Relaxed crystal structures

LiYO2 (I41/amd), relaxed in r2SCAN+rVV10:
{"group": "I4_1/amd", "origin": 1, "cell": {"a": 4.431, "c": 10.281}, "sites": [["Y", "4a", 0, 0, 0], ["Li", "4b", 0, 0, 0.5], ["O", "8e", 0, 0, 0.2239]]}

CsScO2 (I-42d), relaxed in r2SCAN+rVV10:
{"group": "I-42d", "cell": {"a": 6.127, "c": 8.669}, "sites": [["Sc", "4a", 0, 0, 0], ["Cs", "4b", 0, 0, 0.5], ["O", "8d", 0.1008, 0.25, 0.125]]}

LiLaPo2 (R-3m), relaxed in r2SCAN+rVV10:
{"group": "R-3m", "cell": {"a": 4.628, "c": 21.677}, "sites": [["Li", "3a", 0, 0, 0], ["La", "3b", 0, 0, 0.5], ["Po", "6c", 0, 0, 0.2557]]}

LiLaPo2 (P-3m1), relaxed in r2SCAN+rVV10:
{"group": "P-3m1", "cell": {"a": 4.562, "c": 7.463}, "sites": [["La", "1a", 0, 0, 0], ["Li", "1b", 0, 0, 0.5], ["Po", "2d", "1/3", "2/3", 0.2678]]}

LiLaPo2 (P3m1), relaxed in r2SCAN+rVV10:
{"group": "P3m1", "cell": {"a": 4.685, "c": 7.708}, "sites": [["La", "1a", 0, 0, 0], ["Li", "1b", "1/3", "2/3", 0.5938], ["Po", "1b", "1/3", "2/3", 0.231], ["Po", "1c", "2/3", "1/3", 0.7384]]}

LiAcPo2 (R-3m), relaxed in r2SCAN+rVV10:
{"group": "R-3m", "cell": {"a": 4.754, "c": 21.925}, "sites": [["Li", "3a", 0, 0, 0], ["Ac", "3b", 0, 0, 0.5], ["Po", "6c", 0, 0, 0.258]]}
